Relaxed structures: Cm AlGa3N4(010) [wurtzite (11-20)] on Cmcm Ta3N5(110)

1 cell of AlGa3N4(010) on 1 of Ta3N5(110), with [001] along [1-10]; the film is strained by +0.0% and +0.0% in the plane and +0.1% along its normal. The learned potential PET-MAD placed the film on the substrate, for up to three pairs of terminations. DFT then relaxed up to 6 Å on each side of the interface, with the rest of the substrate held and the rest of the film rigid, and the same atoms of each slab alone.

The strained slab of Cm AlGa3N4(010) [wurtzite (11-20)] alone (12 Al, 36 Ga and 48 N atoms), relaxed in r2SCAN+rVV10:
96
Lattice="5.4743 0 0 0 10.272 0 0 0 30.72" pbc="T T F"
N 3.877 7.68 6.62
N 3.903 2.469 6.663
N 0.267 5.109 6.731
N 0.237 10.232 6.68
Al 4.091 0.71 6.898
Ga 0.067 3.294 6.859
Ga 4.065 5.873 6.871
Ga 0.088 8.419 6.859
Ga 1.191 0.604 8.204
N 1.173 2.541 8.233
Ga 2.987 3.167 8.189
N 2.955 5.115 8.24
Al 1.182 5.734 8.22
N 1.174 7.633 8.231
Ga 2.977 8.32 8.189
N 3.033 0.002 8.259
Al 3.917 0.607 9.85
N 3.907 2.51 9.82
Ga 0.254 3.192 9.837
N 0.304 5.153 9.836
Ga 3.916 5.747 9.842
N 3.898 7.693 9.814
Ga 0.26 8.311 9.839
N 0.235 10.261 9.828
N 3.032 0.014 11.413
Ga 1.172 0.61 11.404
N 1.175 2.552 11.405
Ga 3.006 3.171 11.398
N 2.962 5.121 11.406
Al 1.176 5.743 11.405
N 1.179 7.643 11.405
Ga 2.997 8.326 11.4
Al 3.91 0.611 12.984
N 3.916 2.514 12.984
Ga 0.263 3.192 12.984
N 0.303 5.153 12.984
Ga 3.91 5.739 12.984
N 3.909 7.688 12.984
Ga 0.267 8.309 12.984
N 0.223 10.262 12.984
N 3.04 0.017 14.567
Ga 1.173 0.603 14.566
N 1.172 2.552 14.567
Ga 3.004 3.173 14.567
N 2.96 5.126 14.567
Al 1.173 5.747 14.566
N 1.179 7.65 14.567
Ga 3 8.328 14.567
Al 3.91 0.611 16.149
N 3.916 2.514 16.149
Ga 0.263 3.192 16.149
N 0.303 5.153 16.149
Ga 3.91 5.739 16.149
N 3.909 7.688 16.149
Ga 0.267 8.309 16.149
N 0.223 10.262 16.149
N 3.04 0.017 17.732
Ga 1.173 0.603 17.732
N 1.172 2.552 17.732
Ga 3.004 3.173 17.732
N 2.96 5.126 17.732
Al 1.173 5.747 17.732
N 1.179 7.65 17.732
Ga 3 8.328 17.732
Al 3.91 0.611 19.314
N 3.916 2.514 19.314
Ga 0.263 3.192 19.314
N 0.303 5.153 19.314
Ga 3.91 5.739 19.314
N 3.909 7.688 19.314
Ga 0.267 8.309 19.314
N 0.223 10.262 19.314
N 3.043 0.021 20.888
Ga 1.178 0.612 20.87
N 1.159 2.559 20.908
Ga 2.997 3.18 20.875
N 2.971 5.131 20.896
Al 1.18 5.748 20.871
N 1.167 7.651 20.901
Ga 2.99 8.329 20.875
Al 3.924 0.6 22.495
N 3.907 2.499 22.488
Ga 0.237 3.189 22.528
N 0.296 5.142 22.463
Ga 3.927 5.743 22.517
N 3.908 7.683 22.484
Ga 0.247 8.308 22.527
N 0.222 10.259 22.476
Ga 1.344 0.739 23.833
Ga 2.818 3.289 23.847
Al 1.354 5.852 23.815
Ga 2.798 8.432 23.849
N 2.974 5.098 24.042
N 3.017 10.244 23.99
N 1.137 2.542 24.098
N 1.162 7.609 24.055
